Relaxed structures: I41md TaAs(103) on P63/mmc Mg(10-10)

6 cells of TaAs(103) on 10 of Mg(10-10), with [010] along [0001]; the film is strained by +1.6% and +0.9% in the plane and −0.7% along its normal. The learned potential PET-MAD placed the film on the substrate, for up to three pairs of terminations. DFT then relaxed up to 6 Å on each side of the interface, with the rest of the substrate held and the rest of the film rigid, and the same atoms of each slab alone.

The interface (60 As, 100 Mg and 60 Ta atoms), relaxed in r2SCAN+rVV10:
220
Lattice="0 10.473 0 -15.7088 0 0 0 0 38.4" pbc="T T F"
Mg -12.571 3.925 6.926
Mg -9.429 3.925 6.926
Mg -6.287 3.925 6.926
Mg -3.146 3.925 6.926
Mg -0.004 3.925 6.926
Mg -12.571 9.161 6.926
Mg -9.429 9.161 6.926
Mg -6.287 9.161 6.926
Mg -3.146 9.161 6.926
Mg -0.004 9.161 6.926
Mg -14.142 1.307 7.69
Mg -11 1.307 7.69
Mg -7.858 1.307 7.69
Mg -4.717 1.307 7.69
Mg -1.575 1.307 7.69
Mg -14.142 6.543 7.69
Mg -11 6.543 7.69
Mg -7.858 6.543 7.69
Mg -4.717 6.543 7.69
Mg -1.575 6.543 7.69
Mg -14.141 3.926 9.617
Mg -10.999 3.926 9.617
Mg -7.857 3.926 9.617
Mg -4.716 3.926 9.617
Mg -1.574 3.926 9.617
Mg -14.141 9.163 9.617
Mg -10.999 9.163 9.617
Mg -7.857 9.163 9.617
Mg -4.716 9.163 9.617
Mg -1.574 9.163 9.617
Mg -12.569 1.31 10.468
Mg -9.427 1.31 10.468
Mg -6.285 1.31 10.468
Mg -3.144 1.31 10.468
Mg -0.002 1.31 10.468
Mg -12.569 6.546 10.468
Mg -9.427 6.546 10.468
Mg -6.285 6.546 10.468
Mg -3.144 6.546 10.468
Mg -0.002 6.546 10.468
Mg -12.567 3.927 12.322
Mg -9.425 3.927 12.322
Mg -6.284 3.927 12.322
Mg -3.142 3.927 12.322
Mg 0 3.927 12.322
Mg -12.567 9.164 12.322
Mg -9.425 9.164 12.322
Mg -6.284 9.164 12.322
Mg -3.142 9.164 12.322
Mg 0 9.164 12.322
Mg -14.138 1.309 13.229
Mg -10.996 1.309 13.229
Mg -7.854 1.309 13.229
Mg -4.713 1.309 13.229
Mg -1.571 1.309 13.229
Mg -14.138 6.546 13.229
Mg -10.996 6.546 13.229
Mg -7.854 6.546 13.229
Mg -4.713 6.546 13.229
Mg -1.571 6.546 13.229
Mg -7.829 3.926 14.938
Mg -14.179 3.925 15.047
Mg -4.628 3.927 15.034
Mg -1.498 9.162 15.025
Mg -14.107 9.162 15.127
Mg -4.765 9.162 15.139
Mg -11.023 3.925 15.182
Mg -1.515 3.925 15.232
Mg -10.963 9.161 15.162
Mg -7.86 9.161 15.282
Mg -12.583 1.303 15.924
Mg -6.362 1.341 15.852
Mg -3.108 1.317 15.883
Mg -12.583 6.545 15.925
Mg -6.36 6.509 15.856
Mg -3.106 6.532 15.881
Mg -9.368 1.271 15.998
Mg -9.367 6.576 16
Mg -0.003 1.316 16.057
Mg -0.002 6.534 16.056
Mg -9.159 3.918 17.575
Mg -6.085 3.917 17.597
Mg -3.044 9.156 17.624
Mg -13.046 3.918 17.928
Mg -15.635 9.155 17.933
Mg -12.424 9.153 17.958
Mg -3.122 3.916 18.137
Mg -4.809 1.199 18.236
Mg -4.802 6.635 18.238
Mg -10.947 1.805 18.4
Mg -10.943 6.029 18.4
Mg -9.424 9.16 18.488
Mg -6.382 9.15 18.531
Mg -14.176 1.058 18.658
Mg -1.668 1.203 18.683
Mg -1.667 6.635 18.685
Mg -14.175 6.777 18.66
Mg -7.612 1.868 19.019
Mg -0.027 3.914 18.952
Mg -7.609 5.963 19.017
As -11.493 3.913 20.166
As -3.78 9.146 20.184
As -11.697 0.358 20.306
As -3.721 2.151 20.336
As -3.722 5.672 20.336
As -11.699 7.464 20.309
As -0.463 9.147 20.732
As -8.254 3.912 20.811
Ta -5.606 3.911 20.847
As -8.276 0.303 20.871
As -0.338 2.096 20.867
As -0.339 5.726 20.867
As -8.276 7.52 20.872
Ta -13.565 9.149 20.896
Ta -5.604 0.395 20.99
Ta -13.378 2.288 21.045
Ta -13.38 5.535 21.044
Ta -5.604 7.428 20.991
Ta -10.089 2.128 21.535
Ta -10.089 5.695 21.536
Ta -2.256 0.394 21.593
Ta -2.19 3.911 21.554
Ta -2.256 7.428 21.595
Ta -10.141 9.148 21.602
As -13.9 0.413 22.806
As -6.054 2.19 22.787
As -6.054 5.632 22.787
As -13.9 7.41 22.805
As -13.942 3.911 22.916
As -6.046 9.148 22.857
As -10.532 3.912 23.419
Ta -7.914 3.911 23.431
Ta -0.067 9.148 23.405
As -10.534 0.431 23.461
Ta -7.906 0.425 23.451
As -2.68 2.177 23.451
Ta -0.064 2.15 23.457
As -2.68 5.645 23.451
Ta -0.064 5.673 23.457
As -10.534 7.392 23.461
Ta -7.906 7.398 23.451
As -2.697 9.148 23.465
Ta -4.562 0.436 24.084
Ta -12.408 2.163 24.088
Ta -4.563 3.91 24.079
Ta -12.408 5.659 24.088
Ta -4.562 7.386 24.084
Ta -12.414 9.147 24.087
As -0.502 0.419 25.377
As -8.356 2.164 25.377
As -0.502 3.91 25.377
As -8.356 5.655 25.377
As -0.502 7.401 25.377
As -8.356 9.146 25.377
As -12.839 0.417 25.992
Ta -10.213 0.427 26.02
As -4.984 2.163 25.992
Ta -2.358 2.172 26.02
As -12.839 3.908 25.992
Ta -10.213 3.918 26.02
As -4.984 5.654 25.992
Ta -2.358 5.663 26.02
As -12.839 7.399 25.992
Ta -10.213 7.409 26.02
As -4.984 9.145 25.992
Ta -2.358 9.155 26.02
Ta -6.85 0.425 26.631
Ta -14.705 2.17 26.631
Ta -6.85 3.916 26.631
Ta -14.705 5.661 26.631
Ta -6.85 7.407 26.631
Ta -14.705 9.152 26.631
As -2.761 0.423 27.95
As -10.615 2.169 27.95
As -2.761 3.914 27.95
As -10.615 5.66 27.95
As -2.761 7.405 27.95
As -10.615 9.151 27.95
As -15.183 0.423 28.484
As -7.329 2.169 28.484
As -15.183 3.914 28.484
As -7.329 5.66 28.484
As -15.183 7.405 28.484
As -7.329 9.151 28.484
Ta -12.502 0.421 28.622
Ta -4.647 2.167 28.622
Ta -12.502 3.912 28.622
Ta -4.647 5.658 28.622
Ta -12.502 7.404 28.622
Ta -4.647 9.149 28.622
Ta -9.209 0.423 29.399
Ta -1.354 2.168 29.399
Ta -9.209 3.914 29.399
Ta -1.354 5.659 29.399
Ta -9.209 7.405 29.399
Ta -1.354 9.15 29.399
As -5.259 0.422 30.614
As -13.113 2.168 30.614
As -5.259 3.913 30.614
As -13.113 5.659 30.614
As -5.259 7.404 30.614
As -13.113 9.15 30.614
Ta -14.923 0.421 30.921
Ta -7.069 2.167 30.921
Ta -14.923 3.912 30.921
Ta -7.069 5.658 30.921
Ta -14.923 7.403 30.921
Ta -7.069 9.149 30.921
Ta -11.351 0.423 31.189
Ta -3.497 2.169 31.189
Ta -11.351 3.914 31.189
Ta -3.497 5.66 31.189
Ta -11.351 7.405 31.189
Ta -3.497 9.151 31.189
As -1.627 0.425 31.559
As -9.481 2.17 31.559
As -1.627 3.916 31.559
As -9.481 5.661 31.559
As -1.627 7.407 31.559
As -9.481 9.152 31.559

The strained slab of I41md TaAs(103) alone (60 As and 60 Ta atoms), relaxed in r2SCAN+rVV10:
120
Lattice="0 10.473 0 -15.7088 0 0 0 0 25.6" pbc="T T F"
As -11.693 0.414 7.132
As -3.839 2.16 7.132
As -11.694 3.905 7.132
As -3.839 5.651 7.132
As -11.694 7.396 7.132
As -3.839 9.142 7.132
As -8.178 0.414 7.704
As -0.324 2.16 7.704
As -8.178 3.905 7.704
As -0.324 5.651 7.704
As -8.178 7.396 7.704
As -0.324 9.142 7.704
Ta -5.529 0.414 7.996
Ta -13.384 2.16 7.996
Ta -5.529 3.905 7.996
Ta -13.384 5.651 7.996
Ta -5.529 7.396 7.996
Ta -13.384 9.142 7.996
Ta -2.221 0.414 8.402
Ta -10.075 2.16 8.402
Ta -2.221 3.905 8.402
Ta -10.075 5.651 8.402
Ta -2.221 7.396 8.402
Ta -10.075 9.141 8.402
As -13.94 0.414 9.788
As -6.085 2.16 9.788
As -13.94 3.905 9.788
As -6.085 5.651 9.788
As -13.94 7.396 9.788
As -6.085 9.142 9.788
As -10.547 0.414 10.315
Ta -7.949 0.414 10.34
As -2.692 2.16 10.315
Ta -0.095 2.16 10.34
As -10.547 3.905 10.315
Ta -7.949 3.905 10.34
As -2.692 5.651 10.315
Ta -0.095 5.651 10.34
As -10.547 7.396 10.315
Ta -7.949 7.396 10.34
As -2.692 9.142 10.315
Ta -0.095 9.142 10.34
Ta -4.557 0.414 10.979
Ta -12.411 2.159 10.979
Ta -4.557 3.905 10.979
Ta -12.411 5.65 10.979
Ta -4.557 7.396 10.979
Ta -12.411 9.141 10.979
As -0.507 0.413 12.27
As -8.362 2.158 12.27
As -0.507 3.904 12.27
As -8.362 5.649 12.27
As -0.507 7.395 12.27
As -8.362 9.14 12.27
As -12.844 0.411 12.885
Ta -10.218 0.421 12.914
As -4.99 2.157 12.885
Ta -2.364 2.166 12.914
As -12.844 3.902 12.885
Ta -10.218 3.912 12.914
As -4.99 5.648 12.885
Ta -2.364 5.657 12.914
As -12.844 7.393 12.885
Ta -10.218 7.403 12.914
As -4.99 9.139 12.885
Ta -2.364 9.148 12.914
Ta -6.856 0.419 13.524
Ta -14.71 2.164 13.524
Ta -6.856 3.91 13.524
Ta -14.71 5.655 13.524
Ta -6.856 7.401 13.524
Ta -14.71 9.146 13.524
As -2.766 0.417 14.843
As -10.62 2.163 14.843
As -2.766 3.908 14.843
As -10.62 5.654 14.843
As -2.766 7.399 14.843
As -10.62 9.145 14.843
As -15.189 0.417 15.378
As -7.334 2.163 15.378
As -15.189 3.908 15.378
As -7.334 5.654 15.378
As -15.189 7.399 15.378
As -7.334 9.145 15.378
Ta -12.507 0.415 15.515
Ta -4.652 2.161 15.515
Ta -12.507 3.906 15.515
Ta -4.652 5.652 15.515
Ta -12.507 7.397 15.515
Ta -4.652 9.143 15.515
Ta -9.214 0.417 16.292
Ta -1.36 2.162 16.292
Ta -9.214 3.908 16.292
Ta -1.36 5.653 16.292
Ta -9.214 7.399 16.292
Ta -1.36 9.144 16.292
As -5.264 0.416 17.507
As -13.118 2.162 17.507
As -5.264 3.907 17.507
As -13.118 5.652 17.507
As -5.264 7.398 17.507
As -13.118 9.143 17.507
Ta -14.928 0.415 17.814
Ta -7.074 2.161 17.814
Ta -14.928 3.906 17.814
Ta -7.074 5.652 17.814
Ta -14.928 7.397 17.814
Ta -7.074 9.143 17.814
Ta -11.357 0.417 18.082
Ta -3.502 2.163 18.082
Ta -11.357 3.908 18.082
Ta -3.502 5.654 18.082
Ta -11.357 7.399 18.082
Ta -3.502 9.145 18.082
As -1.632 0.419 18.453
As -9.487 2.164 18.453
As -1.632 3.91 18.453
As -9.487 5.655 18.453
As -1.632 7.401 18.453
As -9.487 9.146 18.453
